Relaxed point defects in KNa2AuO2 (Pnnm)

Each is one defect in a periodic cell, named by the atoms that it adds and removes. Nearby atoms may have rearranged, and its site needn't be the most stable one. Unless it was free, the lattice is the bulk crystal's, which may come from another functional.

One Na vacancy (Au8K8Na15O16, charge -1), relaxed in r2SCAN:
47
Lattice="-5.4724 0 7.8326 -5.4724 0 -7.8326 0 -10.0006 0" pbc="T T T"
Na -5.916 -7.267 -5.88
Na -4.929 -2.647 -5.877
O -6.839 -1.508 -5.839
O -4.144 -8.549 -5.699
O -6.832 -6.496 -3.911
Au -5.486 -4.993 -3.895
O -4.136 -3.5 -3.909
Na -7.704 -2.349 -3.872
K -5.499 -0.018 -3.878
Na -3.222 -7.708 -3.837
K -2.715 -4.934 -1.976
Au -8.254 -0.005 -2.019
O -4.1 -8.541 -1.92
Na -5.988 -7.355 -1.944
Na -4.964 -2.643 -1.938
O -6.865 -1.486 -1.929
Au -2.728 -0.022 -1.947
K -8.306 -5.303 -1.833
K -5.563 -9.949 -0.002
K -10.838 -9.745 -0.002
Na -3.265 -7.675 -0.003
O -1.395 -6.478 -0.001
O -6.635 -6.448 -0.001
Au -0.06 -4.964 -0.002
Au -5.366 -4.921 -0.004
O -9.605 -3.515 -0.003
O -4.032 -3.393 0
Na -7.722 -2.337 -0.003
Na -2.144 -2.26 -0.004
K -8.308 -5.308 1.83
O -4.098 -8.54 1.917
Na -5.982 -7.352 1.942
Na -4.968 -2.644 1.938
O -6.866 -1.483 1.923
Au -2.727 -0.022 1.943
K -2.713 -4.933 1.973
Au -8.253 -0.003 2.02
Na -3.222 -7.705 3.833
O -6.831 -6.498 3.909
Au -5.487 -4.994 3.892
O -4.136 -3.503 3.905
Na -7.704 -2.349 3.863
K -5.5 -0.017 3.874
O -4.144 -8.549 5.695
O -6.84 -1.507 5.831
Na -5.914 -7.264 5.878
Na -4.93 -2.647 5.87

One interstitial O atom (Au8K8Na16O17, charge -2), loosely relaxed in r2SCAN:
49
Lattice="-5.4724 0 7.8326 -5.4724 0 -7.8326 0 -10.0006 0" pbc="T T T"
Na -5.609 -7.067 -6.238
O -4.064 -8.686 -5.79
Na -5.047 -2.639 -5.808
O -6.755 -6.554 -4.012
K -5.552 -9.88 -3.938
Na -3.169 -7.709 -3.908
Au -5.459 -5.022 -3.943
O -4.126 -3.503 -3.936
Na -7.689 -2.385 -3.883
Au -2.779 -9.992 -1.985
O -4.11 -8.491 -1.969
Na -5.917 -7.285 -2.05
K -2.754 -4.984 -2.016
Na -4.919 -2.671 -1.986
O -6.78 -1.557 -1.966
O -1.438 -1.47 -2.024
Au -8.177 -0.113 -2.025
K -8.274 -5.034 -1.748
K -5.459 -9.973 -0.002
Na -8.456 -7.93 0.002
Na -3.316 -7.581 -0.003
O -6.491 -6.706 -0.005
O -9.664 -6.237 0.011
O -1.62 -6.17 -0.002
Au -5.376 -5.031 -0.006
Au -0.277 -4.575 -0.009
O -4.2 -3.395 -0.002
O -9.753 -3.091 -0.003
Na -2.195 -2.374 -0.003
Na -7.703 -2.284 -0.006
K -10.874 -0.191 -0.002
K -8.271 -5.015 1.75
Au -2.78 -9.994 1.983
O -4.113 -8.494 1.962
Na -5.915 -7.28 2.04
K -2.752 -4.978 2.012
Na -4.916 -2.676 1.984
O -6.781 -1.571 1.962
O -1.441 -1.474 2.02
Au -8.181 -0.13 2.019
K -5.551 -9.88 3.932
Na -3.176 -7.703 3.897
Au -5.455 -5.023 3.942
O -4.122 -3.505 3.938
Na -7.688 -2.388 3.883
O -6.754 -6.552 4.006
O -4.065 -8.674 5.783
Na -5.045 -2.631 5.804
Na -5.607 -7.065 6.241

One interstitial O atom (Au8K8Na16O17, charge -1, atomic moments summing to 0.8 μB), loosely relaxed in r2SCAN:
49
Lattice="-5.4724 0 7.8326 -5.4724 0 -7.8326 0 -10.0006 0" pbc="T T T"
Na -5.677 -7.102 -6.15
Na -4.995 -2.6 -5.792
O -6.754 -6.547 -3.994
K -5.534 -9.883 -3.938
Na -3.162 -7.719 -3.905
Au -5.453 -5.019 -3.945
O -4.111 -3.513 -3.937
Na -7.686 -2.364 -3.901
O -9.525 -8.626 -2.011
O -4.086 -8.5 -1.961
Na -5.906 -7.293 -2.017
K -2.772 -4.999 -2.032
Na -4.932 -2.682 -1.984
O -6.802 -1.557 -1.968
O -1.42 -1.496 -1.993
Au -8.182 -0.096 -2.009
Au -2.756 -0.004 -1.965
K -8.235 -5.034 -1.825
K -5.46 -9.986 -0.002
Na -8.513 -7.878 0.001
Na -3.278 -7.61 -0.002
O -6.604 -6.64 -0.001
O -9.76 -6.183 0.004
O -1.577 -6.182 -0.003
Au -5.411 -5.02 -0.001
Au -0.241 -4.634 -0.003
O -4.167 -3.438 -0.002
O -9.758 -3.172 -0.005
Na -7.709 -2.289 -0.007
Na -2.232 -2.34 -0.005
K -10.879 -0.163 -0.002
K -8.233 -5.022 1.822
O -9.524 -8.63 2.009
O -4.085 -8.499 1.958
Na -5.905 -7.292 2.017
K -2.769 -4.997 2.026
Na -4.93 -2.682 1.981
O -6.806 -1.566 1.961
O -1.424 -1.499 1.986
Au -8.184 -0.103 2.005
Au -2.756 -0.003 1.961
K -5.535 -9.881 3.933
Na -3.162 -7.719 3.904
Au -5.451 -5.02 3.941
O -4.106 -3.516 3.933
Na -7.688 -2.363 3.899
O -6.755 -6.546 3.991
Na -4.993 -2.601 5.783
Na -5.677 -7.101 6.149

One interstitial K atom (Au8K9Na16O16, charge +1), relaxed in r2SCAN:
49
Lattice="-5.4724 0 7.8326 -5.4724 0 -7.8326 0 -10.0006 0" pbc="T T T"
O -4.124 -8.408 -5.904
O -6.81 -1.503 -5.903
Na -5.867 -7.03 -5.716
Na -5.079 -2.889 -5.704
K -5.473 -9.949 -3.936
Na -3.196 -7.678 -3.903
Na -7.747 -2.239 -3.899
O -6.838 -6.436 -3.828
Au -5.462 -4.969 -3.801
O -4.093 -3.495 -3.828
Au -8.218 -9.898 -1.963
O -4.048 -8.511 -1.955
Na -5.939 -7.335 -1.953
K -8.203 -5.031 -1.958
K -2.732 -4.885 -1.952
Na -5.003 -2.59 -1.962
O -6.892 -1.405 -1.956
Au -2.724 -0.02 -1.959
O -9.598 -8.409 -1.925
K -5.469 -9.963 0.001
K -0.559 -8.745 0.001
Na -8.576 -7.684 0.002
Na -3.417 -7.504 0.002
O -6.729 -6.519 0.001
O -1.415 -6.378 0.001
Au -10.933 -4.966 0.002
Au -5.471 -4.956 0.001
O -9.513 -3.551 0.002
O -4.21 -3.393 0.003
Na -7.506 -2.424 0.001
Na -2.371 -2.216 0.003
K -10.366 -1.194 0.002
Au -8.216 -9.895 1.965
O -4.048 -8.511 1.959
Na -5.939 -7.336 1.956
K -8.205 -5.033 1.961
K -2.733 -4.889 1.955
Na -5.003 -2.59 1.967
O -6.892 -1.404 1.958
Au -2.722 -0.017 1.968
O -6.838 -6.437 3.831
Au -5.463 -4.969 3.802
O -4.092 -3.496 3.831
K -5.476 -9.945 3.94
Na -3.196 -7.678 3.906
Na -7.747 -2.238 3.902
Na -5.867 -7.029 5.719
Na -5.076 -2.887 5.706
O -6.812 -1.506 5.907

One interstitial Na atom (Au8K8Na17O16, charge +1), relaxed in r2SCAN:
49
Lattice="-5.4724 0 7.8326 -5.4724 0 -7.8326 0 -10.0006 0" pbc="T T T"
O -4.202 -8.487 -5.997
Na -6.002 -7.163 -5.659
Na -5.089 -2.869 -5.739
Na -3.219 -7.697 -3.993
K -5.452 -9.999 -3.911
Na -7.766 -2.243 -3.893
O -6.873 -6.43 -3.782
Au -5.482 -4.974 -3.811
O -4.11 -3.504 -3.845
O -3.99 -8.463 -1.979
K -2.73 -4.932 -1.953
O -1.377 -1.53 -1.961
O -6.879 -1.403 -1.951
Au -2.652 -9.964 -1.944
Au -8.248 -9.94 -1.913
Na -5.873 -7.287 -1.937
K -8.217 -4.979 -1.935
Na -5.015 -2.629 -1.949
K -5.423 -9.97 0.002
Na -0.113 -8.44 0.005
Na -8.502 -7.703 0.003
Na -3.233 -7.635 0.004
O -6.739 -6.489 0.002
O -1.273 -6.547 0.005
Au -10.926 -5.002 0.003
Au -5.463 -4.945 0.003
O -9.652 -3.439 0.004
O -4.171 -3.414 0.003
Na -7.636 -2.345 0.003
Na -2.365 -2.225 0.002
K -10.616 -0.967 0.003
Au -2.651 -9.962 1.949
Au -8.247 -9.94 1.919
Na -5.874 -7.288 1.941
K -8.217 -4.98 1.941
O -3.99 -8.463 1.986
K -2.731 -4.932 1.958
Na -5.014 -2.63 1.957
O -1.376 -1.528 1.963
O -6.876 -1.401 1.954
O -6.872 -6.431 3.789
Au -5.48 -4.976 3.819
K -5.455 -9.995 3.916
O -4.109 -3.505 3.852
Na -7.768 -2.242 3.895
Na -3.219 -7.697 4.001
Na -6.004 -7.164 5.671
Na -5.085 -2.865 5.745
O -4.204 -8.488 6.004

One interstitial Au atom (Au9K8Na16O16, charge +1), loosely relaxed in r2SCAN:
49
Lattice="-5.4724 0 7.8326 -5.4724 0 -7.8326 0 -10.0006 0" pbc="T T T"
Au -5.421 -7.405 -6.93
Na -5.025 -2.807 -5.893
O -4.189 -8.474 -5.724
Na -6.864 -8.065 -4.819
O -4.096 -3.529 -3.983
Na -7.736 -2.394 -3.95
Na -3.191 -7.677 -3.885
Au -5.541 -4.945 -3.876
K -5.247 -0.408 -3.922
O -7.028 -6.285 -3.68
K -2.732 -4.99 -2.054
Au -8.14 -0.048 -2.098
Au -2.692 -9.973 -2.007
Na -4.961 -2.787 -1.972
O -6.788 -1.538 -2.04
O -4.023 -8.455 -1.944
Na -5.853 -7.192 -1.929
K -8.172 -4.783 -1.852
Na -8.413 -7.885 -0.225
K -5.391 -9.985 -0.09
O -1.291 -6.323 -0.145
O -9.657 -3.217 -0.106
Na -2.246 -2.362 -0.116
Na -7.683 -2.235 -0.052
K -10.825 -0.411 -0.107
Na -3.116 -7.703 0.023
O -6.766 -6.52 0.04
Au -5.435 -5.011 0.025
O -4.104 -3.517 -0.03
Au -8.224 -9.929 1.879
Na -5.816 -7.317 1.932
K -8.287 -5.169 1.921
K -2.651 -4.915 1.933
Na -4.97 -2.634 1.877
O -1.44 -1.688 1.894
O -6.844 -1.349 1.866
Au -2.706 -0.139 1.929
O -3.819 -8.438 2.067
O -4.177 -3.476 3.818
Na -7.677 -2.352 3.786
K -5.419 -0.001 3.833
O -6.739 -6.575 3.886
Au -5.473 -5.002 3.86
Na -3.62 -7.305 4.094
Na -5.012 -2.633 5.69
O -6.894 -1.514 5.744
O -4.097 -8.634 5.817
Na -6.017 -7.481 5.834
Au -5.483 -4.721 7.668

O in place of one Na atom (Au8K8Na15O17, charge -1), loosely relaxed in r2SCAN:
48
Lattice="-5.4724 0 7.8326 -5.4724 0 -7.8326 0 -10.0006 0" pbc="T T T"
K -5.421 -9.772 -7.733
Na -6.012 -7.295 -5.861
Na -4.89 -2.704 -5.873
O -6.786 -1.503 -5.832
O -4.159 -8.481 -5.652
O -6.793 -6.434 -3.931
Au -5.475 -4.908 -3.887
Na -7.656 -2.406 -3.896
K -5.43 -0.125 -3.851
O -4.214 -3.347 -3.819
Na -3.231 -7.702 -3.741
Na -6.036 -7.35 -1.986
K -2.737 -4.862 -1.979
Au -8.288 -0.187 -1.968
O -4.146 -8.593 -1.887
K -8.201 -5.109 -1.852
O -6.899 -1.565 -1.868
Au -2.741 -0.04 -1.909
Na -4.953 -2.586 -1.834
O -9.172 -7.449 -1.708
Na -3.368 -7.626 0.03
O -1.481 -6.434 0.034
Au -0.121 -4.938 0.021
O -9.594 -3.564 0.013
Na -2.157 -2.27 0.034
K -5.641 -9.774 0.069
O -6.382 -6.638 0.07
Au -5.301 -4.978 0.055
O -4.058 -3.377 0.057
Na -7.702 -2.42 0.113
K -8.464 -5.951 1.539
Na -5.017 -2.639 1.946
O -6.879 -1.406 1.946
Au -8.264 -9.934 2.046
O -4.035 -8.538 2.039
K -2.723 -4.917 2.014
Au -2.683 -0.021 2.016
Na -5.823 -7.289 2.125
Au -5.542 -4.924 3.901
O -4.167 -3.445 3.912
Na -7.711 -2.368 3.861
K -5.507 -0.135 3.864
Na -3.162 -7.679 3.953
O -6.873 -6.445 3.952
O -4.268 -8.785 5.705
Na -5.931 -7.164 5.935
Na -4.95 -2.683 5.915
O -6.841 -1.513 5.864

O in place of one Na atom (Au8K8Na15O17, charge -3), loosely relaxed in r2SCAN:
48
Lattice="-5.4724 0 7.8326 -5.4724 0 -7.8326 0 -10.0006 0" pbc="T T T"
Na -5.742 -7.134 -6.039
Na -4.956 -2.699 -5.957
O -6.896 -1.627 -5.756
O -4.099 -8.652 -5.395
O -6.776 -6.494 -3.975
Au -5.488 -4.947 -3.897
O -4.211 -3.393 -3.905
K -5.477 -0.181 -3.866
Na -7.665 -2.476 -3.778
Na -3.096 -7.741 -3.668
Na -5.883 -7.362 -2.069
Au -8.212 -0.065 -2.145
K -2.702 -4.792 -2
O -4.103 -8.639 -1.878
Na -4.916 -2.585 -1.912
O -6.821 -1.514 -1.888
Au -2.735 -0.121 -1.943
K -8.346 -5.623 -1.629
K -5.67 -9.821 -0.001
K -10.462 -9.321 -0.001
Na -3.383 -7.619 0.001
O -9.894 -6.784 -0.002
O -6.327 -6.676 0
O -1.756 -6.184 0.001
Au -5.291 -4.968 0
Au -0.218 -4.816 0.004
O -9.522 -3.546 -0.002
O -4.095 -3.33 -0.001
Na -7.657 -2.43 -0.006
Na -2.049 -2.347 -0.002
K -8.351 -5.632 1.628
O -4.105 -8.64 1.878
Na -4.917 -2.584 1.91
O -6.829 -1.521 1.883
Au -2.734 -0.119 1.941
K -2.701 -4.79 2.001
Na -5.883 -7.363 2.07
Au -8.211 -0.063 2.143
Na -3.101 -7.743 3.67
Na -7.671 -2.473 3.777
Au -5.484 -4.943 3.899
O -4.208 -3.388 3.904
K -5.476 -0.191 3.864
O -6.773 -6.488 3.976
O -4.104 -8.658 5.393
O -6.899 -1.63 5.752
Na -5.737 -7.138 6.039
Na -4.957 -2.697 5.956

O in place of one Na atom (Au8K8Na15O17, charge -2, atomic moments summing to 0.8 μB), loosely relaxed in r2SCAN:
48
Lattice="-5.4724 0 7.8326 -5.4724 0 -7.8326 0 -10.0006 0" pbc="T T T"
Na -5.786 -7.181 -5.987
Na -4.898 -2.667 -5.922
O -6.846 -1.61 -5.798
O -4.103 -8.616 -5.501
O -6.781 -6.493 -3.962
Au -5.484 -4.951 -3.905
O -4.188 -3.416 -3.896
K -5.464 -0.144 -3.869
Na -7.66 -2.439 -3.819
Na -3.099 -7.761 -3.725
Na -5.866 -7.363 -2.059
Au -8.22 -0.054 -2.099
K -2.715 -4.827 -2.021
O -4.073 -8.632 -1.899
Na -4.93 -2.598 -1.906
O -6.84 -1.519 -1.897
Au -2.708 -0.113 -1.94
K -8.314 -5.581 -1.698
K -5.642 -9.846 0
K -10.637 -9.435 0.001
Na -3.363 -7.634 0
O -9.972 -6.693 -0.003
O -6.386 -6.66 -0.001
O -1.703 -6.217 0
Au -5.301 -4.981 -0.001
Au -0.202 -4.856 0
O -9.559 -3.577 -0.003
O -4.076 -3.364 0
Na -7.671 -2.43 -0.002
Na -2.102 -2.298 0
K -8.316 -5.591 1.697
O -4.075 -8.633 1.899
Na -4.934 -2.602 1.907
O -6.844 -1.522 1.896
Au -2.708 -0.112 1.939
K -2.715 -4.828 2.02
Na -5.867 -7.364 2.059
Au -8.219 -0.051 2.098
Na -3.105 -7.761 3.728
Na -7.663 -2.443 3.816
Au -5.48 -4.951 3.902
O -4.184 -3.416 3.896
K -5.466 -0.148 3.867
O -6.778 -6.491 3.962
O -4.108 -8.623 5.502
O -6.851 -1.614 5.795
Na -4.899 -2.664 5.918
Na -5.787 -7.182 5.986

O in place of one Au atom (Au7K8Na16O17, charge -1), loosely relaxed in r2SCAN:
48
Lattice="-5.4724 0 7.8326 -5.4724 0 -7.8326 0 -10.0006 0" pbc="T T T"
Na -5.844 -7.131 -6.003
Na -5.079 -2.857 -5.993
K -5.463 -9.992 -4.022
O -6.807 -6.496 -3.966
Na -3.234 -7.633 -3.872
Au -5.471 -4.996 -3.894
O -4.125 -3.503 -3.926
Na -7.712 -2.332 -3.859
Au -8.133 -9.913 -1.995
O -4.158 -8.569 -2.005
O -9.515 -8.443 -1.955
Na -6.021 -7.336 -2.012
Na -4.945 -2.665 -1.984
O -1.436 -1.547 -1.962
O -6.757 -1.379 -2.013
Au -2.795 -0.054 -1.983
K -8.374 -4.963 -1.785
K -2.587 -4.983 -1.835
Na -3.468 -7.801 0.001
Na -8.629 -7.738 0.001
O -1.623 -6.8 0.002
O -6.78 -6.536 0
O -0.584 -5.672 0.003
Au -5.463 -5.012 0
O -4.147 -3.485 0
O -9.434 -3.236 -0.003
Na -2.311 -2.264 0
Na -7.611 -2.137 -0.002
K -10.867 -0.126 0.001
K -5.468 -0.01 0
K -8.372 -4.959 1.784
K -2.591 -4.986 1.837
Au -8.132 -9.913 1.995
O -4.159 -8.57 2.008
O -9.515 -8.442 1.957
Na -6.021 -7.335 2.013
Na -4.945 -2.667 1.985
O -1.436 -1.546 1.962
O -6.758 -1.381 2.012
Au -2.795 -0.054 1.985
Na -3.236 -7.633 3.875
Au -5.47 -4.996 3.892
O -4.121 -3.506 3.924
Na -7.716 -2.329 3.858
K -5.466 -9.988 4.022
O -6.806 -6.497 3.969
Na -5.844 -7.131 6.007
Na -5.076 -2.852 5.986

O in place of one Au atom (Au7K8Na16O17, charge -3), relaxed in r2SCAN:
48
Lattice="-5.4724 0 7.8326 -5.4724 0 -7.8326 0 -10.0006 0" pbc="T T T"
Na -5.66 -6.8 -6.384
Na -5.132 -2.885 -6.046
K -5.545 -0.01 -4.131
O -4.166 -3.518 -3.999
Na -3.231 -7.699 -3.857
O -6.865 -6.481 -3.946
Au -5.508 -5.011 -3.926
Na -7.747 -2.4 -3.776
O -4.235 -8.675 -2.063
Na -6.055 -7.452 -2.079
Au -8.131 -9.949 -2.018
O -9.51 -8.485 -1.988
Na -4.896 -2.638 -2.022
O -1.591 -1.71 -2.047
O -6.74 -1.438 -2.008
Au -2.917 -0.188 -2.044
K -2.707 -5.01 -1.9
K -8.222 -4.987 -1.836
K -5.537 -9.986 -0.001
K -0.022 -9.935 0
Na -3.568 -7.828 -0.001
Na -8.619 -7.583 0.001
O -6.465 -6.756 -0.004
O -1.889 -6.554 -0.002
O -9.764 -5.699 0.002
Au -5.395 -5.055 -0.002
O -4.212 -3.414 -0.001
Na -2.292 -2.295 -0.004
O -9.725 -2.131 -0.002
Na -7.617 -2.134 -0.002
K -8.215 -4.98 1.842
K -2.702 -5.007 1.894
Au -8.13 -9.949 2.016
O -9.511 -8.485 1.987
Na -4.895 -2.64 2.022
O -1.591 -1.71 2.04
O -6.741 -1.441 2.006
Au -2.917 -0.188 2.039
O -4.239 -8.677 2.06
Na -6.056 -7.451 2.073
Na -7.754 -2.398 3.771
Na -3.234 -7.701 3.854
O -6.859 -6.483 3.946
Au -5.501 -5.013 3.931
O -4.16 -3.52 3.999
K -5.545 -0.009 4.128
Na -5.127 -2.869 6.036
Na -5.661 -6.802 6.385

O in place of one Au atom (Au7K8Na16O17, charge -2, atomic moments summing to 0.9 μB), relaxed in r2SCAN:
48
Lattice="-5.4724 0 7.8326 -5.4724 0 -7.8326 0 -10.0006 0" pbc="T T T"
Na -5.781 -7.084 -6.173
Na -5.105 -2.759 -5.918
K -5.537 -9.924 -4.029
O -6.81 -6.528 -3.979
O -4.143 -3.523 -3.953
Na -3.246 -7.647 -3.887
Au -5.492 -5.021 -3.908
Na -7.713 -2.38 -3.809
Au -8.114 -9.973 -2.027
O -9.532 -8.563 -2.006
O -4.188 -8.554 -2.004
Na -6.052 -7.316 -1.993
Na -4.882 -2.639 -2.005
O -1.531 -1.588 -2.018
O -6.7 -1.416 -2.015
Au -2.861 -0.072 -2.003
K -2.665 -4.993 -1.9
K -8.478 -4.9 -1.664
K -5.493 -9.96 -0.001
Na -3.369 -7.824 0.001
Na -8.734 -7.707 0
O -6.78 -6.51 -0.001
O -1.708 -6.52 0
O -10.16 -6.012 0.002
Au -5.471 -4.981 -0.001
O -4.149 -3.459 -0.002
O -9.589 -2.691 -0.004
Na -2.293 -2.26 -0.003
Na -7.543 -2.121 -0.004
K -10.798 -0.228 0
K -8.476 -4.9 1.664
K -2.664 -4.991 1.898
Au -8.116 -9.976 2.026
O -9.529 -8.561 2.006
O -4.19 -8.556 2.004
Na -6.054 -7.318 1.992
Na -4.882 -2.64 2.001
O -1.529 -1.587 2.012
O -6.702 -1.42 2.01
Au -2.861 -0.073 2.001
Na -7.717 -2.378 3.805
Na -3.25 -7.647 3.888
Au -5.488 -5.021 3.904
O -4.14 -3.523 3.949
K -5.538 -9.926 4.026
O -6.807 -6.526 3.979
Na -5.103 -2.752 5.909
Na -5.782 -7.083 6.175

K in place of one O atom (Au8K9Na16O15, charge +1), relaxed in r2SCAN:
48
Lattice="-5.4724 0 7.8326 -5.4724 0 -7.8326 0 -10.0006 0" pbc="T T T"
Na -5.956 -7.337 -5.912
Na -5.295 -2.807 -5.798
O -4.109 -3.643 -4.071
K -5.599 -9.952 -3.955
O -6.879 -6.562 -3.98
Au -5.513 -5.087 -3.997
Na -3.227 -7.827 -3.889
Na -7.809 -2.337 -3.829
Na -4.941 -2.81 -2.206
Na -5.918 -7.177 -2.066
K -8.293 -5.288 -2.067
O -4.193 -8.509 -1.957
O -1.594 -1.571 -2.001
Au -2.937 -0.084 -1.958
K -2.763 -5.128 -1.893
O -6.779 -1.51 -1.918
Au -8.225 -0.073 -1.947
K -0.192 -9.935 -0.005
K -5.865 -9.094 -0.002
Na -3.157 -7.854 -0.007
Na -8.858 -7.686 -0.008
O -1.334 -6.671 -0.006
O -6.856 -6.585 -0.003
Au -5.592 -5.012 -0.002
O -4.296 -3.472 -0.003
K -8.162 -2.704 0
Na -2.301 -2.414 -0.008
Na -5.528 -1.64 -0.01
O -4.186 -8.498 1.95
K -2.767 -5.136 1.884
O -6.773 -1.498 1.904
Au -8.226 -0.066 1.942
Au -2.935 -0.076 1.947
O -9.574 -8.58 1.957
O -1.599 -1.568 1.987
Na -5.922 -7.179 2.062
K -8.298 -5.297 2.059
Na -4.941 -2.808 2.194
Na -7.804 -2.336 3.812
K -5.595 -9.954 3.945
Na -3.221 -7.827 3.885
O -6.882 -6.564 3.977
Au -5.514 -5.091 3.989
O -4.111 -3.645 4.059
Na -5.287 -2.805 5.791
O -4.102 -8.589 5.864
Na -5.952 -7.341 5.901
Au -5.467 -4.854 7.826

K in place of one O atom (Au8K9Na16O15, charge -1), loosely relaxed in r2SCAN:
48
Lattice="-5.4724 0 7.8326 -5.4724 0 -7.8326 0 -10.0006 0" pbc="T T T"
Na -5.955 -7.295 -5.997
O -4.149 -8.589 -5.896
Na -5.262 -2.785 -5.747
O -4.055 -3.696 -4.058
K -5.664 -9.854 -3.959
O -6.836 -6.675 -4.021
Au -5.464 -5.169 -4.009
Na -3.293 -7.802 -3.92
Na -7.79 -2.317 -3.747
Na -4.923 -2.81 -2.233
K -8.27 -5.414 -2.084
O -4.218 -8.467 -1.977
Na -5.941 -7.177 -2.045
O -1.554 -1.524 -2.007
Au -2.962 -0.064 -1.968
Au -8.26 -9.982 -1.943
K -2.748 -5.155 -1.888
O -6.732 -1.401 -1.891
K -8.203 -2.683 -0.076
K -0.212 -9.89 -0.037
K -5.871 -9.212 -0.046
Na -3.278 -7.859 0.01
Na -8.864 -7.619 0.029
O -1.508 -6.666 -0.001
O -6.825 -6.617 0.007
Au -5.555 -5.028 0.009
Au -10.804 -4.9 0.041
O -4.219 -3.509 0.011
Na -2.281 -2.372 -0.02
Na -5.574 -1.79 0.021
K -2.707 -5.083 1.878
O -6.772 -1.491 1.905
Au -8.258 -0.076 1.934
O -4.253 -8.542 1.953
Na -5.969 -7.235 2.025
O -1.606 -1.58 2.013
Au -2.977 -0.11 1.959
K -8.184 -5.214 2.075
Na -4.874 -2.769 2.275
Na -3.258 -7.803 3.835
Na -7.796 -2.305 3.823
K -5.659 -9.832 3.98
O -6.88 -6.668 3.965
Au -5.477 -5.188 3.967
O -4.031 -3.756 4.059
Na -5.267 -2.829 5.729
O -4.099 -8.416 5.867
Na -5.987 -7.265 5.969

Na in place of one O atom (Au8K8Na17O15, charge +1), relaxed in r2SCAN:
48
Lattice="-5.4724 0 7.8326 -5.4724 0 -7.8326 0 -10.0006 0" pbc="T T T"
O -4.136 -8.569 -5.874
Na -5.898 -7.208 -5.933
Na -5.257 -2.775 -5.699
K -5.657 -9.861 -3.953
O -6.842 -6.571 -3.951
O -4.109 -3.623 -3.97
Na -3.252 -7.749 -3.901
Au -5.48 -5.092 -3.924
Na -7.789 -2.364 -3.81
Na -4.812 -2.622 -2.14
O -4.174 -8.516 -1.963
Na -5.964 -7.283 -2.014
K -8.207 -5.145 -2.029
O -1.571 -1.561 -2.022
Au -2.908 -0.064 -1.988
K -2.72 -5.047 -1.923
Au -8.328 -0.097 -1.924
O -7.011 -1.65 -1.813
K -0.258 -9.849 -0.007
K -5.677 -9.594 -0.002
Na -8.749 -7.734 0.001
Na -3.191 -7.703 -0.01
O -6.79 -6.661 -0.006
O -1.297 -6.467 -0.008
Au -5.484 -5.129 0
Au -10.84 -4.708 -0.006
O -4.248 -3.508 0.002
Na -6.186 -2.456 0.016
Na -2.299 -2.357 -0.007
Na -8.662 -2.24 -0.026
O -6.971 -1.62 1.844
O -4.163 -8.505 1.947
K -2.717 -5.044 1.914
Au -8.321 -0.1 1.92
Na -5.96 -7.281 2
K -8.201 -5.124 2.024
O -1.585 -1.575 2.02
Au -2.905 -0.062 1.978
Na -4.786 -2.598 2.15
Na -7.791 -2.357 3.814
K -5.653 -9.856 3.943
Na -3.247 -7.747 3.886
O -6.847 -6.572 3.936
Au -5.477 -5.097 3.917
O -4.103 -3.633 3.968
Na -5.263 -2.779 5.687
O -4.118 -8.548 5.86
Na -5.897 -7.208 5.918

Na in place of one O atom (Au8K8Na17O15, charge -1), relaxed in r2SCAN:
48
Lattice="-5.4724 0 7.8326 -5.4724 0 -7.8326 0 -10.0006 0" pbc="T T T"
Na -5.928 -7.181 -5.988
O -4.142 -8.515 -5.864
Na -5.257 -2.81 -5.724
K -5.664 -9.856 -3.995
O -6.83 -6.606 -3.971
O -4.053 -3.679 -3.993
Na -3.307 -7.707 -3.894
Au -5.44 -5.142 -3.929
Na -7.798 -2.342 -3.719
Na -4.757 -2.625 -2.172
O -1.614 -1.594 -2.058
O -4.217 -8.522 -1.995
O -9.568 -8.411 -1.962
Na -6.036 -7.354 -2.017
K -8.179 -5.21 -2.029
Au -2.96 -0.089 -2.029
Au -8.252 -9.963 -1.943
K -2.688 -5.062 -1.881
O -6.81 -1.467 -1.876
Na -8.706 -2.097 -0.058
K -0.29 -9.719 -0.022
K -5.679 -9.648 -0.006
Na -3.373 -7.774 0.012
Na -8.78 -7.638 0.027
O -6.745 -6.688 0.007
O -1.546 -6.636 0
Au -5.46 -5.133 0.003
Au -10.669 -4.877 0.026
O -4.233 -3.501 -0.001
Na -6.212 -2.466 -0.011
Na -2.298 -2.312 -0.013
K -2.661 -5.022 1.872
O -6.829 -1.492 1.86
Au -8.271 -0.02 1.932
O -4.223 -8.558 2.004
Na -6.026 -7.362 2.016
K -8.138 -5.131 2.023
O -1.624 -1.623 2.05
Au -2.955 -0.112 2.025
Na -4.762 -2.618 2.169
Na -7.782 -2.335 3.735
Na -3.28 -7.696 3.861
Au -5.458 -5.159 3.91
K -5.652 -9.831 4.02
O -6.851 -6.629 3.952
O -4.061 -3.706 3.973
Na -5.274 -2.824 5.694
Na -5.936 -7.168 5.984

Na in place of one O atom (Au8K8Na17O15, charge -3, atomic moments summing to 0.9 μB), relaxed in r2SCAN:
48
Lattice="-5.4724 0 7.8326 -5.4724 0 -7.8326 0 -10.0006 0" pbc="T T T"
Na -5.815 -7.061 -6.052
Na -5.295 -2.813 -5.517
K -5.667 -9.792 -4.064
O -6.8 -6.675 -4
Na -3.315 -7.7 -3.887
Au -5.396 -5.196 -3.879
O -3.987 -3.73 -3.858
Na -7.813 -2.32 -3.681
K -8.176 -5.22 -2.072
Na -4.719 -2.59 -2.103
O -1.609 -1.538 -2.074
Au -2.987 -0.071 -2.058
O -4.273 -8.527 -2.03
O -9.534 -8.387 -1.954
Na -6.098 -7.412 -2.024
O -6.661 -1.355 -1.968
Au -8.205 -9.947 -1.945
K -2.652 -5.174 -1.792
Na -9.079 -2.065 -0.052
K -5.639 -9.749 -0.008
K -0.38 -9.587 -0.015
Na -3.54 -7.816 0.01
Na -8.747 -7.596 0.017
O -1.594 -7.013 0.002
O -6.683 -6.747 0.007
Au -5.458 -5.135 0.008
Au -10.613 -4.581 0.034
O -4.278 -3.458 -0.003
Na -6.458 -2.501 -0.021
Na -2.187 -2.372 -0.013
K -2.619 -5.126 1.783
O -9.563 -8.474 1.938
O -6.679 -1.394 1.946
Au -8.214 -0.003 1.919
O -4.285 -8.575 2.028
Na -6.094 -7.422 2.021
K -8.131 -5.125 2.069
Na -4.729 -2.606 2.104
O -1.642 -1.597 2.078
Au -2.99 -0.111 2.057
Na -7.794 -2.297 3.719
Na -3.282 -7.703 3.841
Au -5.415 -5.223 3.854
O -4.006 -3.765 3.856
O -6.826 -6.695 3.986
K -5.665 -9.774 4.072
Na -5.321 -2.843 5.513
Na -5.831 -7.049 6.044
